Relaxed surfaces of TiSc2N3 (P-3m1)

Miller indices refer to the conventional cell with roughly a = 3.1 Å, c = 7.6 Å. A slab's termination, or an adsorbate's site, needn't be the most stable one. Unless it was free, the lattice is the bulk crystal's, which may come from another functional.

A (10-12) slab (15 N, 10 Sc and 5 Ti atoms), relaxed in r2SCAN:
30
Lattice="3.1033 0 0 0 9.3468 0 0 0 23.7955" pbc="T T F"
Sc 1.552 1.563 7.502
N 0 3.139 7.462
Sc 1.552 4.719 7.54
N 0 9.233 7.513
N 0 6.331 7.578
Ti 1.552 7.775 7.713
N 1.552 1.587 9.65
Sc 0 0.038 9.722
Sc 0 3.174 9.708
N 1.552 4.759 9.705
N 1.552 7.75 9.657
Ti 0 6.21 9.759
N 0 0.037 11.898
Sc 1.552 1.629 11.909
N 0 3.216 11.93
Ti 1.552 4.71 11.898
N 0 6.204 11.865
Sc 1.552 7.791 11.886
Ti 0 3.21 14.036
Sc 0 0.035 14.073
N 1.552 1.67 14.139
N 1.552 4.661 14.091
Sc 0 6.246 14.087
N 1.552 7.833 14.146
Ti 1.552 1.645 16.082
N 0 3.09 16.217
N 0 0.187 16.283
Sc 1.552 4.701 16.256
N 0 6.281 16.334
Sc 1.552 7.857 16.293

A (10-12) slab (12 N, 8 Sc and 4 Ti atoms), relaxed in RPBE:
24
Lattice="3.1355 0 0 0 9.4423 0 0 0 21.6643" pbc="T T F"
N 0 3.163 7.447
Sc 1.568 1.573 7.502
Sc 1.568 4.766 7.542
N 0 9.325 7.511
N 0 6.396 7.559
Ti 1.568 7.846 7.724
Sc 0 0.022 9.736
N 1.568 1.593 9.676
Sc 0 3.205 9.708
N 1.568 4.802 9.718
N 1.568 7.83 9.689
Ti 0 6.275 9.777
Sc 1.568 1.611 11.928
Ti 1.568 4.8 11.887
N 0 6.273 11.947
N 0 0.04 11.988
N 0 3.245 11.976
Sc 1.568 7.87 11.956
Ti 0 3.23 13.94
N 1.568 4.679 14.105
Sc 0 6.31 14.122
Sc 0 0.06 14.162
N 1.568 1.75 14.153
N 1.568 7.912 14.218

A (10-12) slab with O added as an adsorbate (24 N, 1 O, 16 Sc and 8 Ti atoms), relaxed in RPBE with the first 24 atoms held:
49
Lattice="6.2711 0 0 0 9.4423 0 0 0 21.6643" pbc="T T F"
N 0 3.163 6.197
N 3.136 3.163 6.197
Sc 1.568 1.573 6.252
Sc 4.703 1.573 6.252
Sc 1.568 4.766 6.292
Sc 4.703 4.766 6.292
N 0 6.396 6.309
N 3.136 6.396 6.309
N 0 9.325 6.261
N 3.136 9.325 6.261
Ti 1.568 7.846 6.474
Ti 4.703 7.846 6.474
N 1.568 1.593 8.426
N 4.703 1.593 8.426
N 1.568 7.83 8.439
N 4.703 7.83 8.439
Sc 0 0.022 8.486
Sc 3.136 0.022 8.486
Sc 0 3.205 8.458
Sc 3.136 3.205 8.458
N 1.568 4.802 8.468
N 4.703 4.802 8.468
Ti 0 6.275 8.527
Ti 3.136 6.275 8.527
N 0 3.28 10.623
N 3.136 0.031 10.728
Sc 1.539 1.637 10.723
Sc 4.732 1.637 10.723
N 3.136 3.232 10.743
Ti 1.516 4.745 10.693
Ti 4.755 4.745 10.693
N 0 6.249 10.711
N 3.136 6.257 10.674
Sc 1.566 7.872 10.714
Sc 4.706 7.872 10.714
N 0 0.039 10.754
Ti 3.136 3.202 12.716
N 1.614 4.686 12.791
N 4.657 4.686 12.791
Sc 0 0.014 12.948
Sc 3.136 0.07 12.93
N 1.619 1.699 12.914
N 4.652 1.699 12.914
Sc 0 6.283 12.902
Sc 3.136 6.299 12.879
N 1.558 7.886 12.956
N 4.713 7.886 12.956
Ti 0 3.171 13.304
O 0 3.34 14.951

A (10-12) slab (24 N, 16 Sc and 8 Ti atoms), relaxed in RPBE with the first 24 atoms held:
48
Lattice="6.2711 0 0 0 9.4423 0 0 0 21.6643" pbc="T T F"
N 0 3.163 6.197
N 3.136 3.163 6.197
Sc 1.568 1.573 6.252
Sc 4.703 1.573 6.252
Sc 1.568 4.766 6.292
Sc 4.703 4.766 6.292
N 0 6.396 6.309
N 3.136 6.396 6.309
N 0 9.325 6.261
N 3.136 9.325 6.261
Ti 1.568 7.846 6.474
Ti 4.703 7.846 6.474
N 1.568 1.593 8.426
N 4.703 1.593 8.426
N 1.568 7.83 8.439
N 4.703 7.83 8.439
Sc 0 0.022 8.486
Sc 3.136 0.022 8.486
Sc 0 3.205 8.458
Sc 3.136 3.205 8.458
N 1.568 4.802 8.468
N 4.703 4.802 8.468
Ti 0 6.275 8.527
Ti 3.136 6.275 8.527
Ti 1.568 4.8 10.637
Ti 4.703 4.8 10.637
N 0 0.04 10.737
N 3.136 0.04 10.738
Sc 1.567 1.611 10.677
Sc 4.704 1.611 10.677
N 0 3.245 10.724
N 3.136 3.246 10.724
N 0 6.274 10.695
N 3.136 6.273 10.695
Sc 1.568 7.872 10.706
Sc 4.703 7.872 10.706
Ti 0 3.23 12.689
Ti 3.136 3.229 12.689
Sc 0 0.061 12.911
Sc 3.136 0.06 12.911
N 1.568 1.752 12.902
N 4.703 1.752 12.902
N 1.567 4.68 12.853
N 4.704 4.68 12.853
Sc 0 6.312 12.872
Sc 3.136 6.311 12.872
N 1.568 7.912 12.967
N 4.703 7.912 12.967
